Relaxed structures from a DFT study of the reaction O-H* + SiMe3(NMe2) → O-SiMe3* + HNMe2 (first ligand exchange) on hydroxylated bixbyite In2O3(111), with 3.4 bridging OH per nm²

They can include metastable forms and reference structures, such as a clean host or a free molecule. Learned potentials proposed many of the starting structures, and made any amorphous part.

A slab (C3H20In48O78Si), relaxed in r2SCAN+rVV10 with the first 49 atoms held:
150
Lattice="14.3236 0 0 -7.1618 12.4046 0 0 0 27.5" pbc="T T F"
H 4.276 0.312 6.001
H 11.913 3.546 6
H 5.291 8.563 6
H 0.086 6.326 6.257
H -1.729 9.163 6.256
H 1.632 9.319 6.257
O 4.125 0.157 6.938
O 12.12 3.493 6.937
O 5.232 8.755 6.94
O -0.043 6.332 7.211
O 1.694 9.202 7.21
O -1.659 9.272 7.21
O 3.449 5.996 7.621
O -3.697 6.417 7.621
O 0.241 12.394 7.621
O 8.838 3.029 7.812
O 5.363 3.233 7.812
O 7.277 6.14 7.812
O 10.528 0.131 7.859
O 2.008 3.218 7.858
O 8.942 9.053 7.859
In -1.904 5.331 8.169
In 3.492 8.091 8.17
In -1.595 11.385 8.169
In 3.666 1.933 8.328
In 7.031 1.986 8.265
In 10.812 2.209 8.328
In 9.084 5.096 8.264
In 5.364 5.319 8.264
In 7 8.26 8.328
In -0.003 8.269 8.389
In 1.7 5.216 8.525
In -3.497 8.32 8.525
In 1.79 11.269 8.525
In 0.347 2.245 8.673
In -5.394 10.978 8.673
In 5.04 11.583 8.672
O 1.87 0.644 8.817
O 12.826 1.298 8.816
O 6.782 10.46 8.818
O -0.257 4.351 9.133
O 3.517 10.007 9.134
O -3.268 10.448 9.133
O 5.279 0.783 9.196
O 11.002 4.181 9.196
O 5.197 7.437 9.195
O -1.653 7.294 9.305
O 1.667 7.327 9.305
O -0.021 10.185 9.306
O 7.328 2.224 10.341
O 5.45 4.94 10.328
O 8.723 5.187 10.34
O 10.543 1.836 10.543
O 3.472 2.346 10.528
O 7.448 8.206 10.523
O 1.942 4.885 10.683
O -3.902 8.278 10.694
O 1.956 11.648 10.703
O 0.303 2.036 10.836
O -5.55 11.141 10.832
O 5.258 11.648 10.848
In 12.552 1.362 11.133
In 2.044 0.868 11.183
In 5.389 1.304 11.189
In 10.497 4.04 11.207
In 5.564 7.088 11.219
In 6.893 10.18 11.18
In 0.001 4.15 11.304
In -3.582 10.336 11.316
In 3.575 10.319 11.314
In 7.159 4.117 11.366
In 1.78 6.923 11.448
In 0.267 10.48 11.434
In 8.778 1.179 11.53
In 3.814 4.227 11.46
In 8.901 6.98 11.464
In -2.062 7.392 11.459
O -0.293 6.261 11.77
O 1.844 9.021 11.769
O -1.59 9.541 11.789
O -1.929 3.417 11.922
O 5.194 9.053 11.982
O -3.268 12.392 11.962
O 6.863 0.053 12.091
O 10.837 5.922 12.132
O 3.757 6.43 12.124
O 5.599 3.035 12.385
O 8.892 3.255 12.393
O 6.993 6.015 12.373
O 12.689 1.02 13.241
O 1.607 0.959 13.325
O 7.283 10.446 13.267
O 0.275 3.968 13.475
O 3.314 4.079 13.46
O 9.027 7.46 13.467
O -3.868 10.177 13.479
O 3.491 10.654 13.456
O 9.098 0.74 13.64
O 1.488 6.983 13.805
O -1.859 7.621 13.796
In 2.093 9.068 13.937
O 0.365 10.259 13.926
In -0.346 6.038 13.953
In -1.78 9.682 13.969
In -1.67 3.075 14.09
In -3.746 12.331 14.121
In 7.142 0.075 14.204
In 5.378 9.505 14.194
In 3.504 6.07 14.328
In 10.65 6.335 14.328
In 7.117 12.347 14.253
In 11.024 0.145 14.368
In 5.189 3.185 14.45
In 7.274 6.292 14.448
In 1.873 2.928 14.462
In 8.955 2.939 14.472
In 8.752 9.281 14.455
O -2 5.063 14.781
O 3.793 8.152 14.762
O -1.847 11.621 14.788
O 7.015 2.124 14.89
O 8.945 5.029 14.891
O 5.46 5.238 14.897
O 3.655 1.838 15.035
O 10.905 2.288 15.026
O 6.922 8.287 15.044
O 5.479 11.426 15.232
O 0.009 1.972 15.392
O -5.453 11.387 15.407
O 2.177 4.789 15.691
O -4.082 8.117 15.69
H -0.135 1.969 16.344
H -5.415 11.487 16.364
O 9.966 0.253 16.454
H 10.287 1.179 16.479
H 2.349 4.758 16.636
H -4.229 7.968 16.629
H 2.992 9.544 16.578
H 1.315 10.175 16.616
C 2.236 10.04 17.197
H 5.24 11.293 17.662
Si 2.841 11.681 17.828
H 2.003 9.356 18.018
C 4.576 11.593 18.478
H 7.808 0.064 18.658
H 12.07 0.159 18.857
C 8.822 0.014 19.062
H 9.12 1.029 19.336
H 4.662 10.872 19.293
H 1.629 11.826 19.979
